Relaxed structures from a DFT study of these cases:
- RuO4 adsorbed on a full inhibitor layer of butanal (bound by butanal → C4H7O* + ½ H2; 5.6 per nm²) on bare TiN(100)
- the reaction RuO4 → RuO3* + O* at a full inhibitor layer of butanal (bound by butanal → C4H7O* + ½ H2; 5.6 per nm²) on bare TiN(100)
- RuO4 adsorbed on a full inhibitor layer of butanal (bound by butanal → C4H7O* + ½ H2; 5.6 per nm²), less one molecule per cell, on bare TiN(100)
- the reaction RuO4 → RuO3* + O* at a full inhibitor layer of butanal (bound by butanal → C4H7O* + ½ H2; 5.6 per nm²), less one molecule per cell, on bare TiN(100)

They can include metastable forms and reference structures, such as a clean host or a free molecule. Learned potentials proposed many of the starting structures, and made any amorphous part.

A slab (C36H63N80O13RuTi80), relaxed in r2SCAN+rVV10 with the first 80 atoms held:
273
Lattice="13.3585 0 0 0 13.3585 0 0 0 27.5" pbc="T T F"
N 0 0 6
N 6.679 0 6
Ti 4.676 0.668 6
Ti 11.355 0.668 6
N 2.672 1.336 6
N 9.351 1.336 6
Ti 0.668 2.004 6
Ti 7.347 2.004 6
N 5.343 2.672 6
N 12.023 2.672 6
Ti 3.34 3.34 6
Ti 10.019 3.34 6
N 1.336 4.008 6
N 8.015 4.008 6
Ti 6.011 4.676 6
Ti 12.691 4.676 6
N 4.008 5.343 6
N 10.687 5.343 6
Ti 2.004 6.011 6
Ti 8.683 6.011 6
N 0 6.679 6
N 6.679 6.679 6
Ti 4.676 7.347 6
Ti 11.355 7.347 6
N 2.672 8.015 6
N 9.351 8.015 6
Ti 0.668 8.683 6
Ti 7.347 8.683 6
N 5.343 9.351 6
N 12.023 9.351 6
Ti 3.34 10.019 6
Ti 10.019 10.019 6
N 1.336 10.687 6
N 8.015 10.687 6
Ti 6.011 11.355 6
Ti 12.691 11.355 6
N 4.008 12.023 6
N 10.687 12.023 6
Ti 2.004 12.691 6
Ti 8.683 12.691 6
Ti 0 0 8.112
Ti 6.679 0 8.112
N 4.676 0.668 8.112
N 11.355 0.668 8.112
Ti 2.672 1.336 8.112
Ti 9.351 1.336 8.112
N 0.668 2.004 8.112
N 7.347 2.004 8.112
Ti 5.343 2.672 8.112
Ti 12.023 2.672 8.112
N 3.34 3.34 8.112
N 10.019 3.34 8.112
Ti 1.336 4.008 8.112
Ti 8.015 4.008 8.112
N 6.011 4.676 8.112
N 12.691 4.676 8.112
Ti 4.008 5.343 8.112
Ti 10.687 5.343 8.112
N 2.004 6.011 8.112
N 8.683 6.011 8.112
Ti 0 6.679 8.112
Ti 6.679 6.679 8.112
N 4.676 7.347 8.112
N 11.355 7.347 8.112
Ti 2.672 8.015 8.112
Ti 9.351 8.015 8.112
N 0.668 8.683 8.112
N 7.347 8.683 8.112
Ti 5.343 9.351 8.112
Ti 12.023 9.351 8.112
N 3.34 10.019 8.112
N 10.019 10.019 8.112
Ti 1.336 10.687 8.112
Ti 8.015 10.687 8.112
N 6.011 11.355 8.112
N 12.691 11.355 8.112
Ti 4.008 12.023 8.112
Ti 10.687 12.023 8.112
N 2.004 12.691 8.112
N 8.683 12.691 8.112
Ti 4.67 0.644 10.216
Ti 11.363 0.667 10.223
N 2.674 1.336 10.225
Ti 0.659 1.965 10.204
Ti 7.348 2.025 10.218
N 5.346 2.666 10.245
N 12.021 2.676 10.227
Ti 3.368 3.357 10.197
Ti 10.008 3.354 10.215
N 1.33 4.006 10.231
Ti 6.02 4.677 10.237
Ti 12.661 4.7 10.213
Ti 2.029 6.029 10.224
Ti 8.707 6.007 10.235
N 0.003 6.681 10.242
Ti 4.676 7.338 10.236
Ti 11.344 7.357 10.235
Ti 0.648 8.68 10.234
Ti 7.348 8.704 10.243
Ti 3.369 10.021 10.231
Ti 10.025 9.999 10.229
N 1.338 10.679 10.237
Ti 6.004 11.333 10.222
Ti 12.684 11.364 10.23
N 10.682 12.019 10.24
Ti 1.998 12.682 10.218
Ti 8.677 12.671 10.222
N 6.68 13.356 10.237
N 9.351 1.334 10.251
N 8.014 4.012 10.268
N 4.017 5.344 10.265
N 10.69 5.351 10.265
N 6.691 6.683 10.276
N 2.672 8.024 10.255
N 9.345 8.015 10.275
N 5.347 9.341 10.277
N 12.023 9.354 10.271
N 8.016 10.687 10.271
N 4.007 12.021 10.261
N 13.357 13.351 10.265
Ti 6.672 0.007 12.212
Ti 2.663 1.326 12.202
Ti 12.043 2.668 12.21
N 3.306 3.31 12.244
Ti 1.34 4.009 12.199
Ti 1.323 10.695 12.214
Ti 10.695 12.039 12.225
N 4.672 0.678 12.323
N 11.346 0.677 12.337
Ti 9.338 1.331 12.31
N 0.676 2.013 12.309
N 7.328 1.98 12.295
Ti 5.329 2.67 12.311
N 10.055 3.339 12.266
N 6.037 4.667 12.339
N 12.717 4.664 12.328
N 2 6.001 12.335
N 8.686 5.989 12.287
Ti 0.019 6.676 12.252
Ti 6.678 6.658 12.329
N 4.68 7.305 12.313
N 11.364 7.35 12.323
Ti 2.68 7.993 12.332
N 0.68 8.69 12.342
N 7.322 8.702 12.293
N 3.323 10.044 12.277
N 10.028 10.036 12.317
N 6 11.368 12.325
N 12.695 11.372 12.335
N 1.996 12.693 12.306
N 8.685 12.71 12.322
Ti 8.024 3.994 12.44
Ti 3.997 5.325 12.448
Ti 9.368 8.028 12.477
Ti 5.343 9.351 12.48
Ti 4.006 12.046 12.544
Ti 13.349 0.025 12.565
Ti 10.704 5.337 12.564
Ti 12.033 9.348 12.571
Ti 8.01 10.711 12.561
O 8.261 3.606 14.333
O 3.945 4.867 14.311
O 9.048 7.979 14.31
O 4.957 9.164 14.35
O 0.049 0.225 14.396
O 10.726 5.362 14.378
O 12.007 9.395 14.402
O 7.94 10.821 14.378
O 3.863 12.135 14.389
H 13.328 7.099 14.455
C 9.133 2.698 14.712
H 6.158 3.412 14.745
C 3.699 9.017 14.725
H 7.887 0.999 14.84
H 12.593 2.724 14.773
C 4.056 3.653 14.795
C 8.91 1.364 14.881
C 5.199 2.917 14.887
H 10.142 3.08 14.905
H 7.932 5.653 14.893
H 1.222 5.882 14.935
H 3.503 6.902 14.883
C 7.875 7.752 14.896
C 2.995 7.861 14.896
H 3.177 9.951 14.927
H 1.886 12.102 14.951
H 5.74 0.839 15.069
H 3.115 3.202 15.139
C 7.338 6.532 15.122
H 10.943 0.788 15.241
C 0.686 6.784 15.235
H 7.348 8.645 15.23
H 10.549 10.572 15.238
C 2.913 12.112 15.331
H 9.793 12.815 15.28
C 0.329 1.045 15.412
H 1.168 8.884 15.386
H 6.433 11.778 15.397
C 13.251 2.307 15.541
H 11.115 7.015 15.522
C 11.458 10.004 15.457
C 7.334 11.169 15.517
C 9.939 0.505 15.565
C 5.196 1.611 15.629
H 5.416 5.725 15.636
C 10.793 5.975 15.566
C 1.65 7.919 15.576
H 4.171 1.231 15.706
C 6.188 6.36 16.068
H 0.055 6.531 16.087
H 0.96 0.599 16.178
H 5.723 7.328 16.274
H 0.668 4.112 16.366
C 3.147 12.079 16.648
C 0.171 3.196 16.711
H 10.109 4.368 16.726
C 10.468 5.394 16.726
H 1.823 7.884 16.657
C 11.945 9.926 16.702
H 8.626 10.097 16.748
C 7.758 10.753 16.715
H 12.825 9.313 16.887
C 5.807 1.756 17.022
H 6.833 2.126 16.96
O 2.982 5.128 16.968
H 4.177 12.088 16.997
C 9.845 0.638 17.088
H 12.57 3.542 17.114
H 7.215 4.792 17.169
H 1.09 11.908 17.152
H 9.949 1.686 17.378
C 6.678 5.723 17.371
H 8.88 0.279 17.455
H 5.824 0.799 17.548
H 2 2.298 17.475
H 10.509 11.263 17.505
H 10.635 0.071 17.581
H 5.232 2.469 17.617
C 2.06 11.935 17.662
C 1 2.574 17.823
H 5.568 9.444 17.845
H 6.319 11.834 17.846
H 7.361 6.395 17.895
H 11.005 7.085 17.881
H 2.239 9.778 17.879
C 11.34 10.648 17.859
H 5.847 5.494 18.04
C 10.56 6.098 18.036
C 7.048 11.032 17.996
H 0.521 1.679 18.228
O 3.768 7.418 18.345
H 12.082 11.342 18.277
H 2.045 12.808 18.327
Ru 2.859 5.978 18.447
H 9.549 6.271 18.426
C 6.345 9.782 18.534
C 2.232 10.671 18.507
H 1.124 3.283 18.642
H 10.038 9.089 18.628
O 1.216 6.364 18.712
H 7.054 8.96 18.657
H 7.763 11.396 18.744
H 12.405 5.226 18.787
C 10.856 9.723 18.977
C 11.359 5.321 19.082
H 3.179 10.687 19.051
H 10.946 4.318 19.221
H 1.426 10.572 19.237
H 11.659 9.068 19.323
H 5.882 9.972 19.504
O 3.442 4.998 19.708
H 10.5 10.3 19.833
H 11.333 5.828 20.048

A slab (C36H63N80O9Ti80), relaxed in r2SCAN+rVV10 with the first 80 atoms held:
268
Lattice="13.3585 0 0 0 13.3585 0 0 0 27.5" pbc="T T F"
N 0 0 6
N 6.679 0 6
Ti 4.676 0.668 6
Ti 11.355 0.668 6
N 2.672 1.336 6
N 9.351 1.336 6
Ti 0.668 2.004 6
Ti 7.347 2.004 6
N 5.343 2.672 6
N 12.023 2.672 6
Ti 3.34 3.34 6
Ti 10.019 3.34 6
N 1.336 4.008 6
N 8.015 4.008 6
Ti 6.011 4.676 6
Ti 12.691 4.676 6
N 4.008 5.343 6
N 10.687 5.343 6
Ti 2.004 6.011 6
Ti 8.683 6.011 6
N 0 6.679 6
N 6.679 6.679 6
Ti 4.676 7.347 6
Ti 11.355 7.347 6
N 2.672 8.015 6
N 9.351 8.015 6
Ti 0.668 8.683 6
Ti 7.347 8.683 6
N 5.343 9.351 6
N 12.023 9.351 6
Ti 3.34 10.019 6
Ti 10.019 10.019 6
N 1.336 10.687 6
N 8.015 10.687 6
Ti 6.011 11.355 6
Ti 12.691 11.355 6
N 4.008 12.023 6
N 10.687 12.023 6
Ti 2.004 12.691 6
Ti 8.683 12.691 6
Ti 0 0 8.112
Ti 6.679 0 8.112
N 4.676 0.668 8.112
N 11.355 0.668 8.112
Ti 2.672 1.336 8.112
Ti 9.351 1.336 8.112
N 0.668 2.004 8.112
N 7.347 2.004 8.112
Ti 5.343 2.672 8.112
Ti 12.023 2.672 8.112
N 3.34 3.34 8.112
N 10.019 3.34 8.112
Ti 1.336 4.008 8.112
Ti 8.015 4.008 8.112
N 6.011 4.676 8.112
N 12.691 4.676 8.112
Ti 4.008 5.343 8.112
Ti 10.687 5.343 8.112
N 2.004 6.011 8.112
N 8.683 6.011 8.112
Ti 0 6.679 8.112
Ti 6.679 6.679 8.112
N 4.676 7.347 8.112
N 11.355 7.347 8.112
Ti 2.672 8.015 8.112
Ti 9.351 8.015 8.112
N 0.668 8.683 8.112
N 7.347 8.683 8.112
Ti 5.343 9.351 8.112
Ti 12.023 9.351 8.112
N 3.34 10.019 8.112
N 10.019 10.019 8.112
Ti 1.336 10.687 8.112
Ti 8.015 10.687 8.112
N 6.011 11.355 8.112
N 12.691 11.355 8.112
Ti 4.008 12.023 8.112
Ti 10.687 12.023 8.112
N 2.004 12.691 8.112
N 8.683 12.691 8.112
Ti 4.669 0.643 10.217
Ti 11.363 0.665 10.224
N 2.675 1.338 10.224
N 9.351 1.333 10.245
Ti 0.66 1.966 10.209
Ti 7.348 2.026 10.219
N 5.346 2.666 10.244
N 12.021 2.676 10.226
Ti 3.369 3.358 10.198
Ti 10.005 3.354 10.213
N 1.331 4.007 10.227
Ti 6.02 4.678 10.245
Ti 12.66 4.702 10.207
Ti 2.03 6.03 10.227
Ti 8.707 6.002 10.238
N 0.003 6.684 10.238
Ti 4.676 7.336 10.241
Ti 11.344 7.362 10.234
Ti 0.649 8.683 10.232
Ti 7.346 8.701 10.245
Ti 3.369 10.02 10.227
Ti 10.025 10.001 10.229
N 1.338 10.681 10.235
Ti 6.004 11.331 10.221
Ti 12.684 11.366 10.226
N 10.682 12.019 10.239
Ti 2 12.684 10.216
Ti 8.677 12.671 10.221
N 6.679 13.356 10.236
N 8.014 4.012 10.271
N 4.017 5.345 10.267
N 10.69 5.352 10.269
N 6.691 6.681 10.275
N 2.672 8.024 10.253
N 9.344 8.014 10.276
N 5.345 9.339 10.279
N 12.023 9.356 10.273
N 8.015 10.686 10.27
N 4.008 12.021 10.264
N 0 13.352 10.264
Ti 6.67 0.003 12.209
Ti 2.668 1.328 12.2
Ti 12.034 2.668 12.203
Ti 1.34 4.016 12.191
Ti 0.012 6.682 12.243
Ti 1.328 10.696 12.213
Ti 10.694 12.041 12.227
N 4.671 0.678 12.328
N 11.35 0.679 12.341
Ti 9.337 1.328 12.301
N 0.674 2.015 12.33
N 7.329 1.98 12.298
Ti 5.335 2.676 12.301
N 3.309 3.312 12.254
N 10.055 3.337 12.262
N 12.716 4.666 12.32
N 1.996 6.002 12.343
N 8.693 5.985 12.296
Ti 6.674 6.656 12.327
N 4.678 7.306 12.322
N 11.365 7.358 12.323
Ti 2.674 7.989 12.325
N 0.68 8.694 12.339
N 7.321 8.702 12.296
N 3.32 10.042 12.268
N 10.025 10.034 12.31
N 6.002 11.364 12.321
N 12.697 11.376 12.327
N 2 12.694 12.31
N 8.684 12.707 12.319
Ti 8.035 3.987 12.446
N 6.035 4.666 12.354
Ti 3.993 5.321 12.442
Ti 0 0.015 12.543
Ti 9.377 8.025 12.454
Ti 5.336 9.354 12.472
Ti 8.01 10.707 12.544
Ti 10.709 5.337 12.558
Ti 12.035 9.363 12.579
Ti 3.999 12.043 12.55
O 3.909 4.879 14.349
O 9.066 7.957 14.314
O 0.059 0.172 14.416
O 8.294 3.583 14.353
O 10.784 5.305 14.381
H 0.024 7.183 14.438
O 4.907 9.188 14.35
O 12.019 9.439 14.398
O 7.95 10.814 14.374
O 3.913 12.087 14.383
C 9.166 2.663 14.709
C 3.654 9.026 14.729
H 7.907 0.974 14.814
H 0.564 2.122 14.813
H 6.182 3.48 14.758
C 4.073 3.671 14.829
C 8.936 1.326 14.852
C 5.235 2.973 14.933
H 10.18 3.032 14.894
H 7.874 5.649 14.895
H 3.523 6.916 14.858
C 7.887 7.758 14.887
C 2.982 7.853 14.913
H 3.112 9.952 14.928
H 1.109 5.853 14.996
H 5.773 0.89 15.084
C 7.315 6.553 15.117
H 9.818 12.747 15.053
H 10.968 0.717 15.166
H 3.15 3.177 15.176
H 7.373 8.663 15.213
C 0.275 1.167 15.272
C 0.644 6.803 15.267
H 6.418 11.779 15.345
C 9.961 0.402 15.451
C 7.338 11.204 15.49
H 1.222 8.843 15.641
C 11.517 9.58 15.624
C 3.32 12.275 15.561
H 2.452 12.94 15.553
C 5.272 1.67 15.674
C 10.651 5.607 15.668
H 5.376 5.806 15.656
C 1.68 7.849 15.674
H 10.51 9.176 15.74
H 4.251 1.301 15.813
H 10.125 6.541 15.86
C 6.163 6.436 16.069
H 13.285 6.619 16.068
H 5.725 7.426 16.232
H 11.635 3.918 16.43
H 13.176 10.544 16.453
C 0.176 1.089 16.607
C 12.178 10.152 16.637
H 4.579 10.998 16.62
C 11.113 4.844 16.667
H 1.924 7.667 16.73
C 7.786 10.879 16.709
C 3.734 11.678 16.686
H 8.687 10.273 16.766
H 6.995 2.142 16.911
H 0.58 3.156 16.882
C 9.863 0.348 16.976
C 5.965 1.797 17.03
H 13.244 0.143 17.059
H 7.08 4.85 17.228
H 8.851 0.09 17.292
H 10.115 1.322 17.403
C 6.634 5.833 17.395
H 10.547 12.957 17.381
H 5.986 0.837 17.55
C 0.464 2.256 17.496
H 2.596 1.909 17.739
H 5.442 2.521 17.659
H 6.277 11.92 17.782
H 7.391 6.467 17.865
H 1.819 10.067 17.877
H 2.232 12.542 17.905
H 10.548 10.115 18.007
C 11.638 10.206 18.03
C 7.098 11.226 17.985
C 3.062 11.838 18.006
C 10.923 5.191 18.106
H 5.802 5.713 18.094
H 5.857 9.446 18.067
H 12.964 2.442 18.154
H 10.399 6.149 18.178
C 1.713 2.07 18.362
H 9.158 3.973 18.436
H 11.958 8.122 18.526
H 11.857 11.183 18.477
H 11.899 5.334 18.59
H 3.376 9.785 18.65
C 2.557 10.502 18.554
C 6.568 9.981 18.701
H 7.791 11.75 18.655
H 3.758 12.278 18.732
H 10.671 3.16 18.835
C 10.148 4.118 18.872
C 12.215 9.104 18.926
H 7.382 9.29 18.931
H 1.611 1.204 19.019
H 1.889 2.946 18.988
H 13.304 9.167 18.976
H 2.096 10.621 19.537
H 6.07 10.241 19.638
H 10.026 4.391 19.922
H 11.825 9.177 19.943

A slab (C36H63N80O13RuTi80, net moment 1.9 μB), relaxed in r2SCAN+rVV10 with the first 80 atoms held:
273
Lattice="13.3585 0 0 0 13.3585 0 0 0 27.5" pbc="T T F"
N 0 0 6
N 6.679 0 6
Ti 4.676 0.668 6
Ti 11.355 0.668 6
N 2.672 1.336 6
N 9.351 1.336 6
Ti 0.668 2.004 6
Ti 7.347 2.004 6
N 5.343 2.672 6
N 12.023 2.672 6
Ti 3.34 3.34 6
Ti 10.019 3.34 6
N 1.336 4.008 6
N 8.015 4.008 6
Ti 6.011 4.676 6
Ti 12.691 4.676 6
N 4.008 5.343 6
N 10.687 5.343 6
Ti 2.004 6.011 6
Ti 8.683 6.011 6
N 0 6.679 6
N 6.679 6.679 6
Ti 4.676 7.347 6
Ti 11.355 7.347 6
N 2.672 8.015 6
N 9.351 8.015 6
Ti 0.668 8.683 6
Ti 7.347 8.683 6
N 5.343 9.351 6
N 12.023 9.351 6
Ti 3.34 10.019 6
Ti 10.019 10.019 6
N 1.336 10.687 6
N 8.015 10.687 6
Ti 6.011 11.355 6
Ti 12.691 11.355 6
N 4.008 12.023 6
N 10.687 12.023 6
Ti 2.004 12.691 6
Ti 8.683 12.691 6
Ti 0 0 8.112
Ti 6.679 0 8.112
N 4.676 0.668 8.112
N 11.355 0.668 8.112
Ti 2.672 1.336 8.112
Ti 9.351 1.336 8.112
N 0.668 2.004 8.112
N 7.347 2.004 8.112
Ti 5.343 2.672 8.112
Ti 12.023 2.672 8.112
N 3.34 3.34 8.112
N 10.019 3.34 8.112
Ti 1.336 4.008 8.112
Ti 8.015 4.008 8.112
N 6.011 4.676 8.112
N 12.691 4.676 8.112
Ti 4.008 5.343 8.112
Ti 10.687 5.343 8.112
N 2.004 6.011 8.112
N 8.683 6.011 8.112
Ti 0 6.679 8.112
Ti 6.679 6.679 8.112
N 4.676 7.347 8.112
N 11.355 7.347 8.112
Ti 2.672 8.015 8.112
Ti 9.351 8.015 8.112
N 0.668 8.683 8.112
N 7.347 8.683 8.112
Ti 5.343 9.351 8.112
Ti 12.023 9.351 8.112
N 3.34 10.019 8.112
N 10.019 10.019 8.112
Ti 1.336 10.687 8.112
Ti 8.015 10.687 8.112
N 6.011 11.355 8.112
N 12.691 11.355 8.112
Ti 4.008 12.023 8.112
Ti 10.687 12.023 8.112
N 2.004 12.691 8.112
N 8.683 12.691 8.112
N 6.678 0 10.235
Ti 4.67 0.648 10.221
Ti 11.374 0.661 10.227
N 2.675 1.337 10.231
N 9.357 1.334 10.249
Ti 0.671 1.999 10.219
Ti 7.355 2.024 10.216
N 5.338 2.668 10.247
N 12.022 2.673 10.233
Ti 3.324 3.367 10.218
Ti 10.013 3.365 10.21
N 1.329 4.004 10.246
Ti 6.025 4.672 10.228
Ti 12.706 4.687 10.235
Ti 2.009 5.99 10.227
Ti 8.706 6.01 10.229
Ti 4.669 7.341 10.232
Ti 11.346 7.349 10.233
Ti 0.655 8.675 10.237
Ti 7.346 8.708 10.238
Ti 3.37 10.032 10.219
Ti 10.025 10.001 10.225
N 1.338 10.678 10.231
Ti 6.001 11.334 10.224
Ti 12.684 11.359 10.223
N 10.682 12.02 10.236
Ti 1.989 12.688 10.217
Ti 8.674 12.673 10.219
N 8.02 4.014 10.261
N 4.015 5.343 10.266
N 10.7 5.351 10.261
N 0.004 6.681 10.25
N 6.688 6.685 10.271
N 2.668 8.014 10.259
N 9.347 8.016 10.273
N 5.343 9.341 10.277
N 12.023 9.351 10.268
N 8.014 10.689 10.268
N 4.006 12.026 10.261
N 0 13.357 10.255
Ti 6.666 0.002 12.212
Ti 2.667 1.326 12.21
Ti 12.029 2.655 12.21
N 3.305 3.312 12.242
Ti 1.325 10.689 12.208
Ti 10.691 12.044 12.219
N 4.671 0.681 12.329
Ti 9.33 1.333 12.306
N 0.662 1.982 12.308
N 7.332 1.99 12.296
Ti 5.373 2.672 12.311
N 10.065 3.34 12.25
N 6.056 4.669 12.306
N 12.703 4.666 12.31
N 2.008 6.005 12.33
N 8.69 5.996 12.283
Ti 0.025 6.687 12.271
Ti 6.676 6.663 12.315
N 4.677 7.309 12.312
N 11.363 7.357 12.317
Ti 2.68 8.009 12.324
N 0.681 8.696 12.338
N 7.315 8.706 12.285
N 3.318 10.041 12.261
N 10.022 10.039 12.302
N 6 11.366 12.317
N 12.691 11.363 12.308
N 1.997 12.691 12.304
N 8.684 12.712 12.32
N 11.353 0.672 12.354
Ti 8.043 4.012 12.43
Ti 3.993 5.337 12.432
Ti 9.368 8.029 12.465
Ti 5.334 9.352 12.482
Ti 10.715 5.348 12.59
Ti 12.023 9.362 12.564
Ti 8.009 10.712 12.554
Ti 3.996 12.043 12.58
Ti 0.007 13.348 12.617
Ti 1.312 3.974 12.651
O 8.359 3.678 14.309
O 4.149 4.897 14.282
O 9.021 7.981 14.294
O 4.883 9.173 14.342
O 1.278 3.859 14.416
O 10.742 5.382 14.385
H 13.222 7.421 14.425
O 11.977 9.427 14.387
O 7.96 10.814 14.369
O 3.913 12.085 14.386
O 0.03 13.309 14.427
C 4.298 3.641 14.647
C 9.169 2.721 14.707
H 0.994 6.024 14.704
C 3.623 9.021 14.717
H 7.795 1.141 14.754
C 8.842 1.407 14.848
H 3.375 3.08 14.765
C 5.449 2.958 14.876
H 10.191 3.04 14.936
H 6.403 3.472 14.896
H 3.451 6.906 14.876
C 7.844 7.777 14.878
C 2.933 7.86 14.908
H 3.091 9.955 14.909
H 5.937 0.846 15.019
H 7.865 5.672 14.961
C 0.54 6.916 15.132
C 7.294 6.574 15.158
H 7.322 8.684 15.177
H 9.602 12.795 15.158
H 10.778 0.718 15.422
H 11.047 10.954 15.396
H 4.304 1.271 15.463
C 5.337 1.611 15.534
C 11.599 10.017 15.52
H 6.617 11.859 15.519
C 9.733 0.445 15.567
C 13.124 0.457 15.637
H 12.863 1.517 15.641
C 10.626 5.844 15.64
C 1.611 7.888 15.632
C 7.461 11.164 15.555
C 3.508 12.272 15.649
H 5.338 5.869 15.711
H 10.425 6.911 15.703
H 1.217 8.911 15.651
H 2.742 13.04 15.785
H 13.244 6.573 15.935
C 6.143 6.48 16.115
Ru 1.449 3.647 16.299
H 5.729 7.479 16.283
O 2.228 2.093 16.372
H 4.747 10.804 16.464
H 10.992 4.018 16.594
C 10.756 5.068 16.718
H 1.826 7.615 16.672
C 11.872 9.542 16.742
H 8.758 9.976 16.666
C 7.931 10.681 16.711
C 3.998 11.564 16.674
H 12.412 8.603 16.832
H 0.086 12.075 16.759
C 13.162 13.126 16.781
O 13.18 3.607 16.885
O 2.392 4.962 16.883
C 5.741 1.677 17.004
C 9.41 0.428 17.062
H 6.763 2.048 17.119
H 8.355 0.209 17.229
H 7.009 4.863 17.27
C 6.602 5.863 17.438
H 5.675 0.691 17.469
H 9.632 1.401 17.507
H 5.07 2.354 17.537
H 9.998 13.029 17.58
H 10.886 11.131 17.739
H 12.475 1.429 17.901
H 7.386 6.465 17.905
H 1.778 10.404 17.89
H 6.612 11.81 17.935
C 11.481 10.25 17.996
C 7.343 11.003 18.042
C 12.827 0.411 18.088
C 10.698 5.579 18.116
H 5.765 5.773 18.134
H 10.246 6.575 18.129
H 5.866 9.408 18.067
C 3.504 11.708 18.071
H 2.91 12.619 18.154
H 3.245 9.569 18.396
H 11.725 5.691 18.49
H 9.8 8.978 18.526
C 2.675 10.495 18.507
H 12.382 10.627 18.501
H 1.476 1.003 18.643
H 11.999 13.226 18.56
H 8.92 4.482 18.721
C 6.682 9.783 18.69
H 8.127 11.379 18.712
H 7.399 8.968 18.811
H 4.353 11.82 18.756
C 10.717 9.363 18.978
C 0.637 0.454 19.073
H 10.442 3.656 19.074
C 9.949 4.631 19.052
H 11.321 8.504 19.277
H 0.974 12.805 19.325
H 2.368 10.578 19.552
H 6.279 10.026 19.675
H 10.447 9.916 19.879
H 0.338 0.948 20
H 9.926 5.018 20.072
